Relaxed structures from a DFT study of these cases:
- the reaction In(tfac)2* + Htfac(g) → In(tfac)3* + H* (on O) (tfac = trifluoroacetylacetonate) at a top In atom (originally bonded to 5 O) on bare bixbyite In2O3(111)
- the reaction In(tfac)3* + 3 H* (on O) → In vacancy holding 3 H + In(tfac)3(g) (tfac = trifluoroacetylacetonate) at a top In atom (originally bonded to 5 O) on bare bixbyite In2O3(111)
- the reaction In* + 3 Htfac(g) → In vacancy holding 3 H + In(tfac)3(g) (tfac = trifluoroacetylacetonate) at a top In atom (originally bonded to 5 O) on bare bixbyite In2O3(111)
- the etch reaction 1/2 In2O3(s) + 3 Htfac(g) → In(tfac)3(g) + 1.5 H2O(g) (tfac = trifluoroacetylacetonate) of bulk In2O3 (Ia-3)
- a top In atom (originally bonded to 5 O) carrying 2 tfac (the surface has 2 H on its O atoms; tfac = trifluoroacetylacetonate) on bare bixbyite In2O3(111)
- a top In atom (originally bonded to 5 O) carrying 3 tfac (the surface has 3 H on its O atoms; tfac = trifluoroacetylacetonate) on bare bixbyite In2O3(111)

They can include metastable forms and reference structures, such as a clean host or a free molecule. Learned potentials proposed many of the starting structures, and made any amorphous part.

A slab (C15F9H15In48O78), relaxed in r2SCAN+rVV10 with the first 40 atoms held:
165
Lattice="14.3236 0 0 -7.1618 12.4046 0 0 0 27.5" pbc="T T F"
O -0.072 6.263 6
O 1.769 9.211 6
O -1.705 9.331 6
O 3.417 6.011 6.369
O -3.668 6.436 6.37
O 0.243 12.359 6.369
O 10.505 0.03 6.508
O 8.788 2.981 6.468
O 1.933 3.287 6.508
O 5.347 3.3 6.468
O 7.343 6.12 6.468
O 9.039 9.083 6.508
In -0.003 8.268 6.784
In 6.966 1.944 6.857
In 9.152 5.06 6.857
In 5.36 5.396 6.857
In -1.804 5.543 6.966
In 3.259 8.071 6.965
In -1.463 11.191 6.966
In 10.611 2.016 7.104
In 3.6 2.203 7.105
In 1.517 5.307 7.093
In 7.267 8.181 7.105
In -3.327 8.433 7.094
In 1.802 11.065 7.093
In 0.326 2.225 7.333
In -5.4 11.005 7.333
In 5.066 11.575 7.333
O 1.904 0.682 7.372
O 12.775 1.308 7.37
O 6.798 10.41 7.373
O 5.116 0.781 7.595
O 11.085 4.04 7.595
O 5.277 7.579 7.595
O -0.346 4.232 7.854
O 3.665 9.989 7.854
O -3.326 10.585 7.854
O 1.596 7.308 8.069
O -1.633 7.364 8.07
O 0.03 10.133 8.069
O 8.81 5.161 8.936
O 7.22 2.202 8.952
O 5.428 5.03 8.985
O 10.51 1.823 9.237
O 7.481 8.211 9.222
O 3.502 2.397 9.257
O -3.908 8.301 9.343
O 1.928 4.862 9.373
O 1.975 11.654 9.351
O 0.296 1.974 9.473
O -5.606 11.174 9.474
O 5.278 11.689 9.468
In 5.35 1.25 9.747
In 12.565 1.351 9.844
In 10.511 3.986 9.752
In 5.577 7.124 9.761
In 6.845 10.217 9.785
In 2.035 0.867 9.893
In 7.18 4.148 9.941
In 0.023 4.11 9.994
In -3.596 10.34 9.965
In 3.566 10.354 9.969
In 1.721 6.914 10.117
In 8.982 6.99 10.136
In -2.035 7.431 10.118
In 0.296 10.452 10.107
In 8.705 1.157 10.192
In 3.775 4.282 10.261
O -0.314 6.236 10.506
O 1.872 9.005 10.475
O -1.587 9.523 10.469
O -1.944 3.401 10.557
O 5.176 9.042 10.569
O -3.294 12.388 10.597
O 6.824 0.035 10.688
O 10.845 5.885 10.681
O 3.777 6.488 10.723
O 7.122 6.089 10.943
O 5.583 3.08 11.002
O 8.851 3.268 11.014
O 7.124 10.542 11.828
O 12.724 0.987 11.929
H 5.929 2.737 11.907
O 1.627 1.054 11.981
O 0.3 3.921 12.149
O -3.879 10.077 12.07
O 3.49 10.725 12.075
O 9.023 0.786 12.29
O 3.215 4.288 12.309
O 9.222 7.533 12.291
O 1.488 7.007 12.567
O -1.918 7.556 12.552
In 2.082 9.144 12.611
In -1.799 9.634 12.602
O 0.334 10.234 12.554
In -0.323 5.975 12.653
In -1.627 2.988 12.76
In 10.722 6.082 12.802
In 5.34 9.626 12.814
In -3.879 12.208 12.847
In 3.552 6.291 12.87
In -0.022 12.39 12.853
H 5.495 4.68 12.989
In 7.458 6.428 13.007
In 8.605 9.498 12.964
In 10.969 0.18 13.12
O 6.69 2.143 13.094
In 7.149 12.37 13.057
In 1.96 2.872 13.179
In 8.86 2.881 13.155
O -1.916 11.567 13.323
O -1.984 4.957 13.426
O 5.556 5.576 13.354
O 3.792 8.294 13.448
O 8.98 5.025 13.468
O 10.873 2.276 13.601
O 6.918 8.357 13.594
O 3.568 1.604 13.902
O -5.517 11.342 13.934
O 5.43 11.463 13.945
O 0.046 1.981 14.086
In 5.41 2.058 14.73
O 2.258 11.95 14.682
O 1.4 4.536 14.794
H -0.04 1.993 15.046
O 6.835 0.279 15.146
F -0.286 6.535 15.142
O 4.201 3.838 15.163
O 7.929 2.883 15.272
C 1.909 5.557 15.315
H 3.439 9.504 15.508
C 4.329 4.987 15.634
C 3.235 5.904 15.591
F 1.326 7.883 15.658
C 2.124 11.159 15.655
H 10.52 2.707 15.759
C 0.891 6.618 15.806
C -0.279 11.669 15.918
H 10.035 4.354 16.03
H 6.433 4.833 15.977
H 3.402 6.884 16.014
F -1.925 9.965 15.958
H 4.213 10.974 16.04
H 5.775 6.49 16.116
C 3.302 10.384 16.151
C 0.846 10.944 16.246
F -2.622 11.999 16.247
C 5.587 5.433 16.308
C 8.507 2.95 16.397
C 9.946 3.343 16.441
C -1.612 11.17 16.503
O 5.583 2.172 16.863
H 0.746 10.157 16.981
F 0.616 6.434 17.101
H 3.163 10.042 17.176
H 10.359 3.316 17.446
H 5.468 5.3 17.388
C 7.82 2.702 17.609
C 6.483 2.369 17.731
F -1.543 10.986 17.828
H 8.38 2.807 18.525
C 5.903 2.265 19.153
F 5.196 1.141 19.3
F 5.07 3.304 19.369
F 6.833 2.293 20.119

A slab (C15F9H15In48O78), relaxed in r2SCAN+rVV10 with the first 40 atoms held:
165
Lattice="14.3236 0 0 -7.1618 12.4046 0 0 0 27.5" pbc="T T F"
O -0.072 6.263 6
O 1.769 9.211 6
O -1.705 9.331 6
O 3.417 6.011 6.369
O -3.668 6.436 6.37
O 0.243 12.359 6.369
O 10.505 0.03 6.508
O 8.788 2.981 6.468
O 1.933 3.287 6.508
O 5.347 3.3 6.468
O 7.343 6.12 6.468
O 9.039 9.083 6.508
In -0.003 8.268 6.784
In 6.966 1.944 6.857
In 9.152 5.06 6.857
In 5.36 5.396 6.857
In -1.804 5.543 6.966
In 3.259 8.071 6.965
In -1.463 11.191 6.966
In 10.611 2.016 7.104
In 3.6 2.203 7.105
In 1.517 5.307 7.093
In 7.267 8.181 7.105
In -3.327 8.433 7.094
In 1.802 11.065 7.093
In 0.326 2.225 7.333
In -5.4 11.005 7.333
In 5.066 11.575 7.333
O 1.904 0.682 7.372
O 12.775 1.308 7.37
O 6.798 10.41 7.373
O 5.116 0.781 7.595
O 11.085 4.04 7.595
O 5.277 7.579 7.595
O -0.346 4.232 7.854
O 3.665 9.989 7.854
O -3.326 10.585 7.854
O 1.596 7.308 8.069
O -1.633 7.364 8.07
O 0.03 10.133 8.069
O 8.809 5.161 8.936
O 7.219 2.202 8.952
O 5.428 5.03 8.985
O 10.51 1.823 9.237
O 7.481 8.211 9.222
O 3.502 2.397 9.257
O -3.908 8.302 9.343
O 1.928 4.862 9.373
O 1.975 11.654 9.351
O 0.296 1.974 9.473
O -5.606 11.174 9.474
O 5.278 11.689 9.468
In 5.35 1.251 9.747
In 12.564 1.351 9.844
In 10.511 3.986 9.751
In 5.577 7.124 9.761
In 6.845 10.217 9.785
In 2.035 0.867 9.893
In 7.18 4.148 9.941
In 0.023 4.11 9.994
In -3.595 10.34 9.965
In 3.566 10.354 9.97
In 1.721 6.914 10.118
In 8.982 6.99 10.136
In -2.035 7.432 10.118
In 0.296 10.452 10.107
In 8.705 1.158 10.192
In 3.775 4.282 10.261
O -0.314 6.236 10.506
O 1.872 9.005 10.475
O -1.587 9.523 10.469
O -1.944 3.401 10.557
O 5.176 9.042 10.57
O -3.293 12.388 10.597
O 6.824 0.035 10.688
O 10.845 5.886 10.681
O 3.777 6.489 10.723
O 7.122 6.089 10.943
O 5.583 3.081 11.002
O 8.851 3.268 11.014
O 7.125 10.543 11.828
O 12.724 0.987 11.929
H 5.929 2.737 11.907
O 1.627 1.054 11.981
O 0.3 3.92 12.149
O -3.879 10.077 12.071
O 3.49 10.725 12.076
O 9.023 0.786 12.29
O 3.215 4.289 12.309
O 9.222 7.533 12.291
O 1.488 7.007 12.566
O -1.918 7.556 12.552
In 2.082 9.144 12.611
In -1.799 9.634 12.602
O 0.334 10.234 12.554
In -0.323 5.975 12.654
In -1.627 2.988 12.76
In 10.723 6.083 12.802
In 5.34 9.626 12.814
In -3.879 12.208 12.847
In 3.553 6.291 12.87
In -0.022 12.39 12.854
H 5.495 4.681 12.987
In 7.458 6.428 13.007
In 8.605 9.498 12.964
In 10.969 0.18 13.12
O 6.69 2.144 13.094
In 7.149 12.37 13.057
In 1.96 2.872 13.178
In 8.86 2.882 13.154
O -1.916 11.567 13.324
O -1.984 4.957 13.426
O 5.557 5.575 13.354
O 3.793 8.295 13.448
O 8.98 5.026 13.468
O 10.872 2.276 13.601
O 6.918 8.357 13.594
O 3.568 1.605 13.902
O -5.517 11.342 13.934
O 5.43 11.464 13.945
O 0.046 1.981 14.086
In 5.41 2.061 14.73
O 2.256 11.949 14.681
O 1.398 4.54 14.791
H -0.039 1.993 15.046
O 6.834 0.282 15.147
F -0.288 6.539 15.141
O 4.199 3.839 15.163
O 7.928 2.885 15.272
C 1.908 5.56 15.313
H 3.44 9.507 15.509
C 4.328 4.989 15.633
C 3.234 5.906 15.588
F 1.325 7.886 15.654
C 2.122 11.161 15.656
H 10.519 2.71 15.759
C 0.891 6.622 15.804
C -0.279 11.673 15.92
H 10.035 4.358 16.03
H 6.432 4.835 15.977
H 3.401 6.886 16.013
F -1.925 9.97 15.968
H 4.211 10.978 16.043
H 5.774 6.493 16.11
C 3.301 10.387 16.153
C 0.845 10.947 16.248
F -2.623 12.005 16.248
C 5.586 5.437 16.306
C 8.506 2.954 16.397
C 9.945 3.347 16.441
C -1.612 11.177 16.508
O 5.582 2.176 16.863
H 0.745 10.162 16.985
F 0.616 6.439 17.099
H 3.161 10.044 17.177
H 10.358 3.319 17.446
H 5.466 5.308 17.387
C 7.819 2.708 17.609
C 6.481 2.375 17.731
F -1.543 10.999 17.834
H 8.378 2.814 18.525
C 5.9 2.276 19.153
F 5.19 1.154 19.302
F 5.07 3.318 19.366
F 6.83 2.303 20.119

A slab (C15F9H15In48O78), relaxed in r2SCAN+rVV10 with the first 40 atoms held:
165
Lattice="14.3236 0 0 -7.1618 12.4046 0 0 0 27.5" pbc="T T F"
O -0.072 6.263 6
O 1.769 9.211 6
O -1.705 9.331 6
O 3.417 6.011 6.369
O -3.668 6.436 6.37
O 0.243 12.359 6.369
O 10.505 0.03 6.508
O 8.788 2.981 6.468
O 1.933 3.287 6.508
O 5.347 3.3 6.468
O 7.343 6.12 6.468
O 9.039 9.083 6.508
In -0.003 8.268 6.784
In 6.966 1.944 6.857
In 9.152 5.06 6.857
In 5.36 5.396 6.857
In -1.804 5.543 6.966
In 3.259 8.071 6.965
In -1.463 11.191 6.966
In 10.611 2.016 7.104
In 3.6 2.203 7.105
In 1.517 5.307 7.093
In 7.267 8.181 7.105
In -3.327 8.433 7.094
In 1.802 11.065 7.093
In 0.326 2.225 7.333
In -5.4 11.005 7.333
In 5.066 11.575 7.333
O 1.904 0.682 7.372
O 12.775 1.308 7.37
O 6.798 10.41 7.373
O 5.116 0.781 7.595
O 11.085 4.04 7.595
O 5.277 7.579 7.595
O -0.346 4.232 7.854
O 3.665 9.989 7.854
O -3.326 10.585 7.854
O 1.596 7.308 8.069
O -1.633 7.364 8.07
O 0.03 10.133 8.069
O 7.208 2.208 8.949
O 8.812 5.168 8.935
O 5.429 5.023 8.991
O 10.516 1.821 9.233
O 7.482 8.206 9.225
O 3.516 2.404 9.264
O -3.912 8.296 9.349
O 1.973 11.654 9.339
O 1.928 4.865 9.371
O 0.297 1.976 9.471
O -5.608 11.172 9.472
O 5.28 11.689 9.469
In 10.52 3.99 9.743
In 5.351 1.247 9.751
In 12.566 1.352 9.847
In 5.58 7.125 9.764
In 6.845 10.215 9.787
In 2.034 0.868 9.885
In 7.182 4.152 9.935
In 0.023 4.114 9.992
In -3.598 10.337 9.966
In 3.566 10.357 9.968
In 1.718 6.92 10.118
In -2.04 7.432 10.123
In 0.291 10.462 10.11
In 8.706 1.153 10.171
In 8.982 6.987 10.152
In 3.774 4.29 10.264
O -0.32 6.236 10.496
O 1.871 9.017 10.467
O -1.589 9.529 10.464
O -1.942 3.402 10.558
O 5.176 9.043 10.571
O -3.3 12.386 10.584
O 6.829 0.05 10.698
O 10.838 5.879 10.698
O 3.779 6.494 10.719
O 5.608 3.068 11.038
O 8.856 3.262 10.98
O 7.124 6.085 10.953
O 7.132 10.534 11.83
O 12.727 0.989 11.929
H 5.935 2.767 11.938
O 1.619 1.054 11.971
O 0.302 3.933 12.143
O -3.884 10.068 12.07
O 3.497 10.726 12.076
O 9.039 0.771 12.264
O 3.216 4.298 12.308
O 9.223 7.507 12.329
O 1.492 7.015 12.519
O -1.92 7.559 12.535
In -0.323 5.992 12.644
In 2.08 9.155 12.601
In -1.797 9.64 12.601
O 0.334 10.248 12.553
In -1.619 2.995 12.765
In 10.723 6.063 12.825
In 5.34 9.622 12.812
In -3.882 12.219 12.831
In 7.151 0.007 12.877
In 3.536 6.299 12.867
In 7.449 6.41 13.025
In 8.608 9.492 12.975
In 10.979 0.187 13.123
In 8.894 2.87 13.088
H 5.461 4.682 13.059
In 7.152 12.367 13.053
In 1.953 2.877 13.166
O 6.8 2.156 13.255
O -1.918 11.595 13.262
O -1.965 4.968 13.441
O 5.532 5.597 13.368
O 8.958 4.978 13.471
O 3.78 8.296 13.458
O 10.868 2.291 13.571
O 6.915 8.351 13.592
O 3.587 1.64 13.844
O -5.509 11.347 13.932
O 5.437 11.459 13.939
O 0.033 1.975 14.072
O 2.28 11.962 14.688
In 5.358 2.056 14.821
O 1.363 4.448 14.803
H -0.059 2.014 15.031
F -0.136 6.85 15.03
O 6.782 0.116 15.207
O 4.205 3.897 15.23
C 1.801 5.459 15.408
H 3.509 9.453 15.487
F -1.734 9.557 15.462
C 3.101 5.904 15.648
C 2.17 11.094 15.596
C 4.262 5.065 15.662
C -0.275 11.409 15.814
O 7.098 2.888 15.904
H 6.374 5.06 16.015
C 0.668 6.327 16.01
H 5.614 6.683 16.018
H 4.273 10.958 15.955
H 3.205 6.871 16.117
C 3.373 10.359 16.095
C 0.892 10.732 16.106
F -2.666 11.413 16.091
C -1.572 10.683 16.231
C 5.495 5.634 16.295
F 9.737 2.461 16.358
F 1.094 7.374 16.727
H 0.828 9.857 16.739
O 4.711 1.62 16.848
F -0.113 5.583 16.788
C 7.48 2.499 17.048
H 3.246 10.052 17.133
C 8.932 2.9 17.336
F 9.037 4.241 17.38
H 5.381 5.588 17.384
F -1.518 10.249 17.504
C 5.408 1.452 17.885
C 6.768 1.819 18.018
F 9.401 2.419 18.498
H 3.689 0.609 18.827
H 7.267 1.586 18.947
C 4.729 0.818 19.065
H -1.926 12.291 19.328
H 4.79 1.473 19.937

A slab (C15F9H15In48O78), relaxed in r2SCAN+rVV10 with the first 40 atoms held:
165
Lattice="14.3236 0 0 -7.1618 12.4046 0 0 0 27.5" pbc="T T F"
O -0.072 6.263 6
O 1.769 9.211 6
O -1.705 9.331 6
O 3.417 6.011 6.369
O -3.668 6.436 6.37
O 0.243 12.359 6.369
O 10.505 0.03 6.508
O 8.788 2.981 6.468
O 1.933 3.287 6.508
O 5.347 3.3 6.468
O 7.343 6.12 6.468
O 9.039 9.083 6.508
In -0.003 8.268 6.784
In 6.966 1.944 6.857
In 9.152 5.06 6.857
In 5.36 5.396 6.857
In -1.804 5.543 6.966
In 3.259 8.071 6.965
In -1.463 11.191 6.966
In 10.611 2.016 7.104
In 3.6 2.203 7.105
In 1.517 5.307 7.093
In 7.267 8.181 7.105
In -3.327 8.433 7.094
In 1.802 11.065 7.093
In 0.326 2.225 7.333
In -5.4 11.005 7.333
In 5.066 11.575 7.333
O 1.904 0.682 7.372
O 12.775 1.308 7.37
O 6.798 10.41 7.373
O 5.116 0.781 7.595
O 11.085 4.04 7.595
O 5.277 7.579 7.595
O -0.346 4.232 7.854
O 3.665 9.989 7.854
O -3.326 10.585 7.854
O 1.596 7.308 8.069
O -1.633 7.364 8.07
O 0.03 10.133 8.069
O 7.223 2.203 8.95
O 8.806 5.152 8.936
O 5.421 5.029 8.99
O 10.496 1.823 9.229
O 7.481 8.217 9.23
O 3.505 2.391 9.257
O 1.93 4.864 9.366
O -3.908 8.301 9.352
O 1.977 11.655 9.354
O 0.297 1.968 9.473
O -5.597 11.156 9.472
O 5.287 11.686 9.465
In 5.37 1.259 9.732
In 12.551 1.366 9.835
In 10.518 3.976 9.761
In 5.572 7.125 9.767
In 6.852 10.232 9.807
In 2.038 0.857 9.856
In 7.172 4.148 9.941
In 0.007 4.122 9.988
In -3.59 10.33 9.957
In 3.573 10.362 9.975
In 1.723 6.912 10.12
In 8.981 6.973 10.12
In -2.032 7.426 10.12
In 0.3 10.453 10.111
In 8.706 1.158 10.198
In 3.756 4.268 10.288
O -0.313 6.261 10.505
O 1.884 9.009 10.468
O -1.599 9.53 10.481
O -3.26 12.374 10.548
O -1.944 3.398 10.564
O 5.204 9.056 10.599
O 6.828 0.035 10.699
O 10.844 5.883 10.673
O 3.782 6.476 10.739
O 7.117 6.089 10.947
O 5.582 3.076 11.005
O 8.842 3.27 11.02
O 1.671 0.933 11.946
O 12.622 0.959 11.888
H 5.93 2.729 11.91
O 7.171 10.608 11.873
O 0.316 3.971 12.092
O -3.919 10.142 12.103
O 3.486 10.723 12.085
O 9.016 0.793 12.295
O 3.194 4.239 12.346
O 9.234 7.508 12.27
O 1.498 7.015 12.547
O -1.932 7.556 12.551
In 2.096 9.131 12.609
In -1.781 9.618 12.611
O 0.341 10.227 12.555
In -0.305 5.961 12.664
In -3.786 12.27 12.732
In 10.737 6.047 12.795
In 5.339 9.64 12.83
In -1.55 2.948 12.859
In 3.541 6.259 12.883
In 8.599 9.444 12.881
In -0.008 12.387 12.872
In 14.242 0.086 13.046
H 5.5 4.667 13
In 7.455 6.408 13.008
In 10.954 0.188 13.128
O 6.67 2.139 13.102
In 1.851 2.841 13.222
In 8.871 2.882 13.161
O -1.905 11.548 13.318
O -1.969 4.952 13.433
O 5.557 5.557 13.378
O 3.814 8.276 13.44
O 8.981 5.026 13.474
O 10.867 2.28 13.618
O 6.942 8.361 13.589
O 3.539 1.57 13.92
O 5.435 11.46 13.95
O 0.047 1.976 13.97
O -5.502 11.309 14.042
In 5.37 2.099 14.722
O 1.295 4.727 14.7
O 2.214 11.951 14.672
H -5.444 11.399 14.999
F -0.309 6.756 15.118
O 6.785 0.279 15.156
O 4.091 3.839 15.172
O 7.917 2.891 15.271
C 1.843 5.685 15.285
F 1.383 8.056 15.482
H 3.484 9.597 15.512
C 3.178 5.933 15.63
C 4.237 4.979 15.667
C 0.89 6.825 15.738
C 2.096 11.191 15.672
H 10.509 2.678 15.755
F -1.942 9.961 15.932
C -0.309 11.681 15.938
H 6.342 4.784 15.998
H 10.042 4.322 16.069
H 3.382 6.894 16.083
H 4.176 11.082 16.114
H 5.71 6.443 16.194
C 3.29 10.448 16.179
C 0.827 10.979 16.28
F -2.659 11.977 16.28
C 8.495 2.931 16.397
C 5.505 5.383 16.352
C 9.938 3.302 16.453
C -1.635 11.153 16.514
O 5.553 2.193 16.848
H 0.74 10.204 17.029
F 0.657 6.759 17.051
H 3.14 10.07 17.189
H 5.389 5.215 17.428
H 10.349 3.244 17.458
C 7.801 2.666 17.603
C 6.46 2.351 17.719
F -1.569 10.93 17.832
H 8.363 2.74 18.521
C 5.882 2.21 19.138
F 5.178 1.079 19.254
F 5.044 3.239 19.382
F 6.811 2.213 20.104

A molecule (C15F9H12InO6), relaxed in r2SCAN+rVV10:
43
C15F9H12InO6
In 0.209 -0.298 0.063
O -0.598 0.781 -1.612
C -0.449 2.032 -1.747
C -1.494 2.636 -2.697
F -1.475 2.009 -3.88
F -1.313 3.945 -2.926
F -2.721 2.482 -2.171
C 0.484 2.873 -1.166
C 1.493 2.461 -0.271
C 2.475 3.471 0.235
O 1.651 1.279 0.16
H 0.446 3.918 -1.43
H 2.387 4.432 -0.267
H 3.486 3.079 0.118
H 2.309 3.608 1.306
O 1.406 -1.563 -1.169
C 2.274 -2.382 -0.747
C 3.001 -3.091 -1.901
F 2.122 -3.759 -2.66
F 3.927 -3.969 -1.483
F 3.618 -2.191 -2.68
C 2.63 -2.7 0.554
C 2.045 -2.143 1.71
C 2.521 -2.592 3.057
O 1.122 -1.274 1.72
H 3.408 -3.433 0.691
H 3.321 -3.325 2.997
H 1.677 -3.014 3.606
H 2.858 -1.721 3.62
O -1.079 0.881 1.32
C -2.34 0.854 1.201
C -3.003 2.102 1.802
F -2.646 2.251 3.085
F -4.342 2.072 1.752
F -2.595 3.195 1.134
C -3.146 -0.11 0.618
C -2.675 -1.303 0.032
C -3.663 -2.287 -0.513
O -1.455 -1.63 -0.083
H -4.211 0.058 0.628
H -3.41 -3.286 -0.156
H -3.564 -2.305 -1.602
H -4.689 -2.042 -0.251
